Relaxed surfaces of TaW (Pm-3m)

Miller indices refer to the conventional cell with roughly a = 3.2 Å. A slab's termination, or an adsorbate's site, needn't be the most stable one. Unless it was free, the lattice is the bulk crystal's, which may come from another functional.

A (221) slab (30 Ta and 30 W atoms), relaxed in r2SCAN:
60
Lattice="4.563 0 0 0 13.6891 0 0 0 31.0328" pbc="T T F"
Ta 0 0.126 7.72
W 2.282 1.619 8.113
W 0 8.491 8.292
Ta 0 3.079 8.587
Ta 2.282 10.013 8.586
W 2.282 4.604 9.096
W 0 11.395 9.097
Ta 0 6.052 9.602
Ta 2.282 12.964 9.554
W 2.282 7.626 9.968
W 0 0.783 10.175
Ta 2.282 2.309 10.69
Ta 0 9.147 10.717
W 0 3.829 11.207
W 2.282 10.663 11.203
Ta 2.282 5.35 11.738
Ta 0 12.185 11.766
W 2.282 0.008 12.295
W 0 6.848 12.266
Ta 0 1.533 12.844
Ta 2.282 8.368 12.822
W 2.282 3.059 13.371
W 0 9.888 13.37
Ta 0 4.569 13.9
Ta 2.282 11.405 13.905
W 2.282 6.083 14.437
W 0 12.929 14.441
Ta 2.282 0.763 14.975
Ta 0 7.598 14.974
W 0 2.287 15.525
W 2.282 9.12 15.508
Ta 2.282 3.81 16.059
Ta 0 10.644 16.058
W 0 5.325 16.595
W 2.282 12.168 16.592
Ta 0 0.003 17.128
Ta 2.282 6.838 17.133
W 2.282 1.52 17.663
W 0 8.348 17.661
Ta 0 3.04 18.211
Ta 2.282 9.874 18.189
W 0 11.4 18.737
W 2.282 4.56 18.767
Ta 0 6.058 19.295
Ta 2.282 12.912 19.266
W 0 0.744 19.83
W 2.282 7.579 19.826
Ta 2.282 2.261 20.315
Ta 0 9.098 20.343
W 2.282 10.624 20.857
W 0 3.782 21.064
Ta 2.282 5.355 21.431
Ta 0 12.133 21.479
W 2.282 0.013 21.936
W 0 6.804 21.936
Ta 0 1.395 22.447
Ta 2.282 8.328 22.445
W 2.282 2.916 22.741
W 0 9.789 22.92
Ta 2.282 11.281 23.312
